Relaxed structures: Cmce BaSiN2(010) on Amm2 BaTiO3(010)

1 cell of BaSiN2(010) on 2 of BaTiO3(010), with [100] along [001]; the film is strained by +4.9% and +1.5% in the plane and −2.5% along its normal. The learned potential PET-MAD placed the film on the substrate, for up to three pairs of terminations. DFT then relaxed up to 6 Å on each side of the interface, with the rest of the substrate held and the rest of the film rigid, and the same atoms of each slab alone.

The interface (30 Ba, 32 N, 42 O, 16 Si and 14 Ti atoms), relaxed in r2SCAN+rVV10:
134
Lattice="0 5.6833 0 -7.9432 0 0 0 0 56" pbc="T T F"
O -5.959 1.417 7.101
O -1.988 1.417 7.101
Ba -7.94 0.006 8.16
Ba -3.968 0.006 8.16
Ti -5.948 2.628 8.343
Ti -1.976 2.628 8.343
O -3.977 3.015 8.258
O -0.005 3.015 8.258
O -5.961 4.432 9.644
O -1.989 4.432 9.644
O -5.957 1.513 9.763
O -1.985 1.513 9.763
O -3.975 0.065 11.093
O -0.003 0.065 11.093
Ba -7.94 2.854 11.143
Ba -3.969 2.854 11.143
Ti -5.951 5.599 11.089
Ti -1.98 5.599 11.089
O -5.957 4.354 12.507
O -1.986 4.354 12.507
O -5.957 1.513 12.553
O -1.986 1.513 12.553
Ba -3.972 0.007 13.947
Ba 0 0.007 13.947
Ti -5.957 2.783 13.947
Ti -1.986 2.783 13.947
O -3.972 2.919 13.947
O 0 2.919 13.947
O -5.957 1.513 15.341
O -1.986 1.513 15.341
O -5.957 4.354 15.387
O -1.986 4.354 15.387
O -3.972 0.078 16.781
O 0 0.078 16.781
Ba -3.972 2.849 16.781
Ba 0 2.849 16.781
Ti -5.957 5.625 16.781
Ti -1.986 5.625 16.781
O -5.957 1.513 18.221
O -1.986 1.513 18.221
O -5.957 4.354 18.175
O -1.986 4.354 18.175
Ba -3.972 0.007 19.615
Ba 0 0.007 19.615
Ti -5.957 2.783 19.615
Ti -1.986 2.783 19.615
O -3.972 2.919 19.615
O 0 2.919 19.615
O -5.953 1.5 21.024
O -1.984 1.524 21.013
O -5.95 4.345 21.103
O -1.985 4.361 21.115
Ba -3.959 2.894 22.416
Ba -0.011 2.902 22.427
Ti -5.996 5.656 22.436
O -7.919 0.098 22.48
O -3.959 0.104 22.511
Ti -2.013 5.643 22.487
O -5.965 1.546 23.828
O -1.948 1.596 23.808
O -5.974 4.454 23.959
O -1.976 4.497 23.967
Ti -1.974 2.683 25.247
Ti -5.91 2.755 25.158
O -3.945 3.046 25.261
Ba -7.898 0.089 25.406
Ba -4.024 0.07 25.351
O -0.05 3.102 25.403
O -2.001 1.36 26.446
O -5.983 1.659 26.516
Ba -7.164 2.92 28.645
Ba -2.403 0.361 28.895
N -7.398 0.229 29.323
N -2.275 3.138 29.342
N -4.855 4.494 29.571
N -4.817 1.656 29.701
Si -5.741 0.224 29.975
Si -3.926 3.107 29.983
Si -7.939 0.239 31.019
Si -1.716 3.122 31.014
N -0.863 1.677 31.449
N -0.871 4.531 31.531
N -6.294 0.225 31.69
N -3.372 3.122 31.7
Ba -6.28 3.092 32.248
Ba -3.429 0.261 32.301
Ba -7.344 0.264 34.259
Ba -2.317 3.089 34.259
N -2.297 0.26 34.858
N -7.366 3.094 34.857
N -4.831 1.679 35.067
N -4.832 4.521 35.07
Si -3.956 0.258 35.531
Si -5.707 3.099 35.529
Si -1.734 0.258 36.548
Si -7.928 3.099 36.548
N -0.858 1.677 37.011
N -0.861 4.519 37.011
N -3.393 0.256 37.221
N -6.268 3.102 37.219
Ba -6.29 0.248 37.817
Ba -3.376 3.112 37.819
Ba -2.317 0.247 39.801
Ba -7.344 3.106 39.801
N -7.366 0.252 40.398
N -2.297 3.101 40.4
N -4.832 1.679 40.612
N -4.831 4.52 40.609
Si -5.707 0.258 41.071
Si -3.956 3.1 41.073
Si -7.928 0.257 42.09
Si -1.734 3.1 42.09
N -0.861 1.677 42.553
N -0.858 4.519 42.553
N -6.268 0.26 42.761
N -3.393 3.098 42.763
Ba -3.376 0.271 43.361
Ba -6.29 3.09 43.359
Ba -7.365 0.255 45.332
Ba -2.283 3.106 45.331
N -2.306 0.266 45.944
N -7.343 3.107 45.943
N -4.835 1.674 46.145
N -4.816 4.518 46.149
Si -3.961 0.261 46.615
Si -5.688 3.102 46.613
Si -1.764 0.265 47.654
Si -7.884 3.105 47.653
N -0.85 1.683 48.044
N -0.856 4.524 48.039
N -3.42 0.264 48.305
N -6.227 3.104 48.302
Ba -6.459 0.265 48.845
Ba -3.183 3.103 48.851

The strained slab of Cmce BaSiN2(010) alone (16 Ba, 32 N and 16 Si atoms), relaxed in r2SCAN+rVV10:
64
Lattice="0 5.6833 0 -7.9432 0 0 0 0 33.6" pbc="T T F"
Ba -2.463 0.26 6.827
Ba -7.173 3.103 6.826
N -7.381 0.255 7.304
N -2.256 3.095 7.304
N -4.822 1.681 7.581
N -4.816 4.522 7.582
Si -5.725 0.258 7.96
Si -3.912 3.099 7.96
Si -7.923 0.249 8.997
Si -1.714 3.09 8.997
N -0.86 1.661 9.461
N -0.834 4.503 9.458
N -6.273 0.257 9.671
N -3.364 3.098 9.671
Ba -3.39 0.246 10.296
Ba -6.249 3.094 10.294
Ba -7.333 0.254 12.255
Ba -2.305 3.078 12.254
N -2.286 0.249 12.853
N -7.354 3.083 12.852
N -4.82 1.668 13.062
N -4.821 4.51 13.065
Si -3.945 0.248 13.526
Si -5.696 3.089 13.524
Si -1.723 0.248 14.543
Si -7.917 3.088 14.544
N -0.846 1.667 15.006
N -0.849 4.509 15.006
N -3.381 0.245 15.217
N -6.257 3.091 15.215
Ba -6.279 0.238 15.813
Ba -3.365 3.102 15.815
Ba -2.305 0.237 17.796
Ba -7.333 3.095 17.796
N -7.354 0.242 18.394
N -2.286 3.091 18.395
N -4.821 1.668 18.607
N -4.82 4.51 18.604
Si -5.696 0.247 19.066
Si -3.945 3.089 19.068
Si -7.917 0.247 20.086
Si -1.723 3.089 20.085
N -0.849 1.667 20.548
N -0.846 4.508 20.548
N -6.257 0.25 20.757
N -3.381 3.087 20.759
Ba -3.365 0.26 21.357
Ba -6.279 3.08 21.354
Ba -7.354 0.244 23.327
Ba -2.271 3.095 23.326
N -2.295 0.256 23.939
N -7.331 3.096 23.938
N -4.824 1.664 24.14
N -4.805 4.507 24.144
Si -3.949 0.25 24.611
Si -5.676 3.091 24.608
Si -1.753 0.254 25.649
Si -7.873 3.094 25.649
N -0.839 1.672 26.039
N -0.844 4.513 26.035
N -3.409 0.254 26.3
N -6.216 3.094 26.297
Ba -6.448 0.255 26.84
Ba -3.172 3.093 26.846
